Relaxed structures: amorphous W62Si38

A learned potential made each cell by melting and quenching, and DFT then relaxed it at 0 K.

A cell of the glass, with its volume free (38 Si and 62 W atoms), relaxed in r2SCAN:
100
Lattice="11.4311 0 0 0 11.4311 0 0 0 11.4311" pbc="T T T"
W 10.129 1.671 0.001
W 6.586 5.696 0.078
W 4.353 1.122 0.197
W 2.738 3.379 0.209
W 7.27 1.854 0.423
W 5.821 10.223 0.52
W 11.201 4.332 0.883
W 3.618 8.315 0.872
Si 8.6 4.005 1.086
W 1.959 6.184 1.164
W 5.219 3.39 1.433
Si 0.859 2.139 1.469
Si 6.145 7.807 1.495
W 2.864 10.905 1.617
W 8.511 11.263 1.575
Si 10.429 6.55 1.793
Si 9.649 9.056 1.855
W 0.068 11.232 1.921
W 4.546 5.767 2.129
W 0.655 8.547 2.192
Si 3.531 1.802 2.536
W 5.706 0.491 2.571
W 9.609 2.118 2.624
Si 7.142 5.686 2.565
W 2.346 3.916 2.815
Si 7.109 2.59 2.941
W 4.59 9.461 2.979
W 7.422 9.263 3.156
Si 2.817 7.55 3.304
W 9.329 4.859 3.492
W 0.696 5.878 3.615
Si 0.023 3.477 3.743
W 1.281 1.27 3.838
Si 1.995 9.938 3.82
Si 7.962 0.396 3.905
W 5.653 7.312 3.998
W 9.994 7.745 4.002
W 10.967 10.265 4.438
W 6.217 4.39 4.506
W 3.679 0.268 4.581
W 3.559 5.593 4.759
Si 3.652 2.924 4.906
Si 5.855 10.507 4.914
Si 8.451 3.006 4.959
W 6.107 1.685 5.271
W 7.921 6.752 5.295
Si 8.686 9.747 5.32
W 1.167 7.825 5.403
W 3.81 8.754 5.501
W 10.617 5.516 5.769
Si 0.015 1.53 6.025
Si 1.557 4.858 6.036
W 9.017 0.793 6.054
W 1.694 10.787 6.154
Si 5.422 6.611 6.332
W 6.757 8.83 6.51
W 9.928 8.01 6.749
W 4.744 4.122 6.897
Si 7.135 5.016 6.856
Si 10.755 10.54 6.887
W 2.377 2.02 7.024
Si 6.967 0.06 7.238
W 3.1 6.412 7.23
Si 9.653 2.781 7.296
W 4.423 10.829 7.257
Si 4.9 1.809 7.549
W 7.249 2.733 7.629
Si 2.297 8.778 7.595
W 0.339 3.654 7.846
W 9.323 5.295 8.021
W 0.593 6.602 8.09
W 4.699 8.202 8.187
W 8.965 10.1 8.516
Si 2.135 11.389 8.516
W 7.406 7.163 8.671
W 10.919 0.902 8.83
W 2.716 4.304 8.807
Si 5.132 5.777 8.844
W 0.436 9.5 8.96
Si 9.848 7.8 9.225
W 6.448 9.782 9.187
Si 8.576 1.713 9.434
Si 7.39 4.609 9.417
Si 3.25 1.873 9.479
W 5.988 0.86 9.567
W 2.697 7.506 9.888
W 5.271 3.413 9.971
Si 10.111 3.829 9.997
W 3.738 10.226 10.083
Si 0.798 2.8 10.156
Si 1.095 5.327 10.342
Si 5.423 7.873 10.568
Si 8.018 11.045 10.658
W 1.469 0.505 10.88
W 9.163 5.997 10.863
Si 3.991 5.53 11.077
W 11.429 7.426 11.054
W 10.382 10.206 11.058
W 8.038 8.487 11.251
Si 1.504 9.449 11.38

A cell of the glass, with its volume free (38 Si and 62 W atoms), relaxed in r2SCAN:
100
Lattice="11.4323 0 0 0 11.4323 0 0 0 11.4323" pbc="T T T"
Si 7.208 0.274 0.123
W 0.787 6.213 0.252
W 4.998 6.558 0.282
W 9.668 1.364 0.788
W 3.157 3.894 0.832
W 7.685 6.105 0.795
W 9.751 8.118 0.758
W 6.777 8.803 0.88
W 11.351 10.727 0.962
W 5.974 4.183 1.34
Si 8.7 3.666 1.366
Si 2.831 6.974 1.543
W 4.194 9.113 1.495
W 2.868 0.483 1.569
W 11.256 3.874 1.611
Si 0.572 1.594 1.959
W 8.464 10.46 2.014
Si 5.598 11.27 2.028
W 7.186 1.863 2.2
Si 9.621 5.648 2.157
Si 1.837 9.519 2.272
Si 4.531 2.236 2.353
Si 1.737 5.143 2.68
Si 6.053 7.037 2.693
W 0.056 7.001 2.887
W 4.276 5.279 2.996
W 8.523 7.727 3.098
W 10.739 9.563 3.231
W 9.932 0.734 3.498
W 7.303 5.024 3.518
W 2.347 2.905 3.575
W 6.212 9.322 3.685
W 1.239 0.112 3.856
W 3.818 7.74 3.899
W 3.764 10.412 3.866
Si 7.168 0.286 4.136
Si 11.193 2.953 4.096
Si 8.271 2.786 4.339
W 5.472 3.336 4.453
W 9.871 5.212 4.596
W 1.385 8.83 4.786
Si 4.451 1.136 4.925
Si 1.006 6.205 4.904
Si 10.241 7.862 5.049
W 8.655 9.94 5.09
Si 3.059 4.761 5.195
W 7.643 7.131 5.44
Si 9.183 1.095 5.818
Si 1.281 1.613 5.909
Si 5.409 8.183 5.928
W 5.232 5.591 6.028
W 11.214 10.8 6.045
W 0.807 4.092 6.203
W 5.861 10.699 6.195
W 2.946 11.084 6.233
W 6.568 1.732 6.388
W 7.684 4.269 6.356
W 3.096 7.652 6.533
W 3.544 2.758 6.655
W 9.806 6.352 6.995
Si 10.029 3.779 7.213
Si 0.854 6.658 7.22
Si 9.81 8.903 7.261
Si 1.501 9.396 7.336
Si 6.981 6.225 7.737
W 7.23 8.803 7.721
W 8.603 11.111 7.665
W 10.757 1.408 7.854
W 2.972 5.178 7.887
Si 1.6 0.214 8.226
Si 8.22 2.408 8.179
W 4.368 9.532 8.161
W 5.714 3.494 8.327
W 4.006 0.992 8.562
W 1.43 2.747 8.672
W 4.829 6.815 8.905
W 0.15 5.145 9.004
W 11.173 10.129 9.03
W 6.562 0.55 9.112
W 8.57 4.867 9.085
W 1.833 7.757 9.196
W 10.44 7.518 9.369
Si 3.608 3.495 9.612
Si 9.111 0.845 9.815
Si 6.251 9.31 9.894
W 7.771 7.31 9.968
W 10.284 3.054 10.125
Si 6.24 5.024 10.237
Si 0.193 0.884 10.329
Si 2.933 5.761 10.413
W 8.774 9.93 10.366
Si 3.833 8.507 10.479
W 2.168 10.444 10.496
Si 2.613 1.531 10.703
W 7.537 2.803 10.687
Si 1.118 3.804 10.902
W 4.728 10.89 10.961
W 5.088 2.078 11.113
Si 9.915 5.635 11.071
Si 0.543 8.63 11.16

A cell of the glass, with its volume free (38 Si and 62 W atoms), relaxed in r2SCAN:
100
Lattice="11.4227 0 0 0 11.4227 0 0 0 11.4227" pbc="T T T"
W 8.997 3.665 0.104
W 10.632 7.676 0.094
Si 4.561 3.357 0.335
W 7.745 0.224 0.537
Si 9.684 9.878 0.629
W 10.515 0.819 0.697
W 5.064 0.918 0.671
W 0.573 5.249 0.892
W 3.644 5.533 1.079
W 1.742 0.68 1.342
Si 2.188 3.32 1.29
W 1.977 7.677 1.372
W 3.295 10.016 1.529
W 6.522 6.685 1.766
W 6.376 9.689 2.003
Si 8.749 2.149 2.143
W 9.15 5.433 2.051
W 11.132 3.087 2.163
W 8.738 8.176 2.205
Si 6.85 3.987 2.408
W 0.287 9.713 2.409
Si 4.497 7.99 2.485
Si 11.177 7.021 2.598
W 4.407 3.191 2.792
W 8.995 10.91 2.811
Si 4.04 0.698 2.891
Si 11.29 0.78 3.173
W 6.652 1.384 3.233
W 2.016 5.122 3.272
W 2.068 2.263 3.692
W 4.816 5.849 3.673
W 2.519 8.147 3.958
W 2.02 10.933 4.028
Si 7.32 5.757 4.064
W 8.907 3.784 4.194
Si 9.799 9.07 4.223
W 4.647 10.043 4.162
Si 7.16 10.583 4.344
Si 0.094 3.862 4.35
Si 8.943 1.308 4.731
W 9.629 6.696 4.651
W 6.863 8.105 4.671
Si 0.62 6.335 4.846
Si 3.687 4.118 4.982
W 6.236 3.671 5.166
W 4.214 1.389 5.398
W 10.674 11.068 5.362
W 0.501 8.701 5.641
Si 6.722 1.264 5.809
Si 1.374 0.999 5.897
Si 4.368 8.307 5.93
W 2.745 6.335 6.104
W 1.698 3.528 6.243
Si 10.341 4.486 6.219
W 5.36 5.931 6.327
W 3.049 10.515 6.506
W 8.094 5.784 6.571
W 9.111 8.784 6.612
W 6.154 10.333 6.557
W 8.537 2.92 6.838
Si 4.24 3.282 7.125
Si 6.707 7.902 7.124
W 8.592 0.13 7.241
W 11.035 6.602 7.232
Si 10.742 1.383 7.36
W 0.255 10.496 7.842
Si 6.36 4.247 7.901
Si 4.697 0.451 7.968
W 2.109 8.358 7.965
W 2.475 1.625 8.068
Si 1.63 5.377 8.205
W 11.309 3.507 8.3
Si 4 6.886 8.385
Si 7.093 2.115 8.501
Si 7.612 9.539 8.534
W 4.92 9.238 8.715
W 8.982 7.445 8.872
W 8.638 4.589 9.052
Si 2.54 10.704 9.05
W 6.398 6.57 9.175
Si 11.334 8.281 9.189
W 4.814 2.624 9.462
W 6.606 0.062 9.563
W 9.285 1.738 9.644
W 9.683 10.47 9.617
W 0.623 0.982 9.816
W 10.92 5.537 9.909
Si 4.294 5.234 10.061
W 2.158 3.92 10.2
W 2.021 6.746 10.315
Si 3.05 9.007 10.559
Si 2.928 1.521 10.725
Si 6.906 2.343 10.96
Si 11.321 3.062 10.968
W 7.513 8.795 10.963
W 0.841 9.926 11.04
Si 8.49 6.36 11.137
Si 5.232 10.133 11.144
W 6.508 4.845 11.267
W 4.88 7.624 11.356

A cell of the glass, with its volume free (38 Si and 62 W atoms), relaxed in r2SCAN:
100
Lattice="11.45 0 0 0 11.45 0 0 0 11.45" pbc="T T T"
W 3.328 10.609 0.04
Si 5.057 6.575 0.286
Si 5.67 0.348 0.524
Si 3.092 8.094 0.476
Si 1.676 1.052 0.612
Si 8.144 8.804 0.701
Si 0.917 5.218 0.833
W 7.492 6.341 0.759
Si 10.603 7.662 0.805
W 5.53 9.033 0.909
W 10.709 3.417 1.263
W 0.824 10.084 1.463
Si 5.61 4.373 1.654
Si 8.071 4.087 1.776
W 3.256 5.511 1.842
W 9.393 10.682 1.906
W 8.812 1.783 1.955
W 1.938 3.107 2.028
W 1.282 7.456 2.001
Si 4.217 2.07 2.132
W 10.192 5.756 2.332
Si 3.204 9.227 2.53
W 11.358 1.072 2.63
W 4.911 11.185 2.782
Si 7.341 0.154 2.896
W 2.423 0.253 2.938
W 5.429 6.738 2.929
Si 6.94 9.252 2.984
W 9.35 8.31 3.065
W 6.469 2.434 3.344
Si 7.876 6.269 3.291
W 0.91 4.956 3.703
Si 10.987 10.327 3.747
W 4.115 4.163 3.907
Si 0.077 7.438 4.133
W 2.84 6.866 4.238
W 8.928 4.011 4.32
Si 6.522 4.709 4.386
W 2.216 2.411 4.515
Si 11.047 2.635 4.51
W 4.786 8.894 4.507
W 1.684 9.338 4.629
W 9.01 0.901 4.736
Si 4.62 1.798 5.075
W 7.264 8.01 5.128
W 6.271 11.256 5.161
W 9.567 6.436 5.358
W 0.676 0.447 5.482
W 4.911 6.031 5.712
W 3.396 11.079 5.735
W 10.359 9.128 5.791
W 7.046 2.527 5.947
Si 11.232 4.561 5.899
W 2.524 4.572 6.181
Si 8.19 10.116 6.207
W 1.001 6.814 6.337
W 7.325 5.367 6.72
W 3.453 8.342 6.749
Si 10.171 0.166 6.92
Si 2.469 1.743 6.93
W 9.857 2.701 6.885
W 5.703 9.745 7.296
W 1.013 9.842 7.312
Si 5.327 3.845 7.4
W 7.646 0.629 7.62
W 8.356 7.887 7.599
W 4.994 1.277 7.703
Si 5.844 7.226 7.747
W 9.842 5.445 7.874
Si 0.618 3.753 8.007
Si 3.632 6.019 8.009
Si 10.905 7.891 8.059
W 0.563 1.255 8.533
Si 1.915 7.597 8.541
W 3.127 3.616 8.587
W 3.152 10.546 8.585
W 7.71 3.303 8.662
Si 7.739 9.929 8.878
W 10.152 10.252 8.896
Si 9.461 1.254 9.103
W 5.495 5.323 9.568
Si 7.935 5.701 9.551
W 0.344 5.8 9.562
W 4.13 8.219 9.652
W 5.519 10.813 9.712
Si 5.56 2.654 9.814
W 10.282 3.422 9.828
Si 3.189 1.284 9.896
W 9.468 7.644 10.09
W 6.681 8.054 10.058
Si 1.026 10.892 10.169
W 0.97 8.489 10.546
W 1.349 3.189 10.617
W 2.847 5.885 10.57
Si 8.269 2.344 11.046
W 7.968 11.212 11.047
Si 10.352 9.859 11.24
W 10.699 0.945 11.27
Si 9.772 5.422 11.281
W 3.886 3.505 11.393

A cell of the glass, with its volume free (38 Si and 62 W atoms), relaxed in r2SCAN:
100
Lattice="11.4532 0 0 0 11.4532 0 0 0 11.4532" pbc="T T T"
W 1.15 0.054 0.019
W 2.935 4.125 0.084
Si 8.507 5.272 0.257
W 6.471 7.144 0.282
W 10.33 3.506 0.391
Si 1.052 2.516 0.503
Si 0.749 5.321 0.49
Si 6.137 10.607 0.482
Si 4.153 6.32 0.57
W 9.814 0.721 0.87
Si 1.884 9.164 0.981
W 4.949 1.419 1.176
W 9.029 7.575 1.342
W 4.369 8.782 1.434
W 0.256 7.335 1.936
Si 8.903 9.999 1.895
W 4.651 4.343 2.088
W 7.301 0.543 2.216
Si 2.809 2.33 2.179
W 11.435 10.193 2.17
Si 6.73 3.076 2.312
Si 9.996 5.323 2.343
W 0.206 1.426 2.569
W 9.2 2.827 2.647
W 0.935 4.125 2.633
W 7.382 5.579 2.601
W 2.634 11.139 2.621
W 2.677 6.432 2.725
Si 5.282 6.854 2.691
W 6.829 8.886 2.91
Si 5.04 10.822 2.931
Si 1.617 8.677 3.657
W 9.466 0.041 3.846
W 4.81 2.008 3.803
Si 3.172 4.189 4.086
W 10.307 8.768 4.064
Si 8.418 7.196 4.206
W 4.121 8.71 4.31
W 0.106 6.263 4.386
W 1.916 2.065 4.489
W 7.422 2.112 4.584
Si 9.845 4.251 4.75
W 0.739 10.901 4.769
W 4.948 5.804 4.904
W 6.441 11.087 4.95
Si 7.409 4.949 4.999
W 10.549 1.876 5.327
Si 2.553 6.789 5.292
Si 8.384 9.738 5.298
W 3.529 0.026 5.371
Si 0.718 3.987 5.419
W 6.503 8.168 5.721
Si 5.716 3.556 6.089
W 0.591 8.335 6.05
Si 8.5 0.728 6.351
Si 3.213 2.215 6.604
W 9.055 7.88 6.745
W 10.438 10.459 6.746
W 8.319 3.32 6.761
W 4.597 9.636 6.834
W 3.516 4.922 6.919
W 5.512 1.191 7.001
Si 2.062 10.07 6.955
W 0.947 0.985 7.052
W 0.809 5.813 7.063
Si 4.735 7.139 7.185
W 6.893 5.776 7.364
Si 9.598 5.614 7.49
W 10.908 3.409 7.605
W 7.206 10.51 7.697
W 2.506 7.613 8.07
W 3.048 0.265 8.568
Si 7.769 1.517 8.579
W 6.192 3.489 8.708
W 11.323 8.191 8.679
W 6.585 8.063 8.823
Si 9.167 9.508 8.841
W 3.673 2.997 8.886
Si 2.11 4.962 9.054
Si 5.091 10.213 9.126
W 11.197 11.215 9.292
W 8.755 4.069 9.371
W 0.966 2.398 9.501
W 4.477 5.85 9.472
W 11.179 5.221 9.599
W 8.887 6.987 9.677
Si 1.744 9.64 9.672
W 5.65 0.981 9.951
Si 9.922 1.877 9.958
Si 6.842 5.538 9.95
Si 4.534 8.251 10.384
W 8.219 11.367 10.447
Si 3.122 1.612 10.849
W 2.162 7.224 10.815
Si 7.799 8.976 10.944
Si 5.26 3.4 11.014
Si 11.013 7.171 11.016
W 10.286 9.51 11.207
W 3.703 10.66 11.219
W 7.621 2.523 11.359

A cell of the glass, with its volume free (38 Si and 62 W atoms), relaxed in r2SCAN:
100
Lattice="11.4602 0 0 0 11.4602 0 0 0 11.4602" pbc="T T T"
Si 7.408 7.25 0.047
Si 9.453 0.742 0.224
Si 5.383 4.009 0.258
Si 0.597 5.903 0.452
W 5.654 9.065 0.474
W 7.395 2.083 0.716
W 11.111 8.305 0.672
W 2.724 7.466 0.816
Si 3.461 10.021 0.846
W 5.077 0.74 0.907
W 8.746 9.479 1.166
W 7.669 5.072 1.306
W 11.307 10.948 1.327
W 3.34 3.064 1.571
Si 11.335 1.96 1.817
W 2.358 0.516 1.901
W 4.664 5.839 1.873
Si 9.292 7.013 1.919
Si 7.013 11.123 1.951
W 10.772 4.415 2.17
Si 2.038 5.086 2.246
W 6.949 7.678 2.509
Si 8.522 3.054 2.648
W 5.859 3.167 2.615
Si 4.377 8.186 2.749
W 1.762 9.388 2.65
W 9.323 0.426 2.795
W 0.156 6.982 2.954
Si 10.565 9.503 3.245
W 4.959 10.489 3.253
Si 4.15 1.536 3.385
W 1.395 2.935 3.584
W 9.009 5.404 3.84
W 0.451 0.335 3.94
Si 6.33 5.529 3.897
W 2.61 6.858 3.915
W 7.987 9.945 3.997
W 3.917 4.286 4.158
Si 2.836 11.126 4.346
W 10.063 2.369 4.419
Si 11.317 4.643 4.611
W 9.53 7.829 4.815
W 7.24 3.375 4.925
Si 7.929 0.835 5.034
W 6.169 7.939 5.022
W 0.874 9.157 5.13
W 3.595 8.916 5.295
W 5.496 1.632 5.455
Si 0.486 6.831 5.484
W 2.737 1.961 5.639
Si 5.997 10.552 5.579
W 10.026 10.85 5.647
Si 4.006 6.321 5.864
W 1.919 4.694 6.011
Si 9.294 4.271 6.082
Si 0.208 1.486 6.316
W 7.567 6.046 6.275
W 1.933 11.147 6.618
Si 4.326 3.649 6.72
W 7.716 9.043 6.771
W 9.274 1.896 6.968
Si 9.638 7.39 7.208
Si 11.362 3.795 7.346
W 6.791 2.982 7.65
W 5.185 7.737 7.57
Si 4.205 10.137 7.552
Si 0.901 6.291 7.689
W 2.156 8.454 7.8
Si 11.406 9.808 7.785
W 6.619 0.106 7.898
W 4.238 1.244 7.934
Si 9.171 10.992 8.069
Si 6.069 5.442 8.167
W 2.112 2.927 8.335
W 3.322 5.739 8.263
W 9.268 4.754 8.495
W 11.23 1.775 9.038
W 7.881 6.968 8.987
W 2.265 10.981 9.128
W 11.02 7.663 9.234
Si 6.543 9.179 9.161
W 4.656 3.738 9.277
W 8.604 1.685 9.498
W 0.361 4.863 9.599
Si 1.906 6.892 9.933
W 3.834 8.647 9.852
Si 6.05 1.743 9.965
W 10.64 10.637 10.15
Si 4.768 11.014 10.051
W 7.343 4.163 10.16
Si 8.989 8.734 10.281
W 5.259 6.45 10.441
Si 1.345 9.153 10.528
W 3.374 1.744 10.601
W 7.332 10.89 10.799
Si 1.088 2.951 10.945
Si 1.167 0.577 11.026
W 9.669 5.937 11.017
W 2.872 4.79 11.084
W 9.988 3.349 11.315
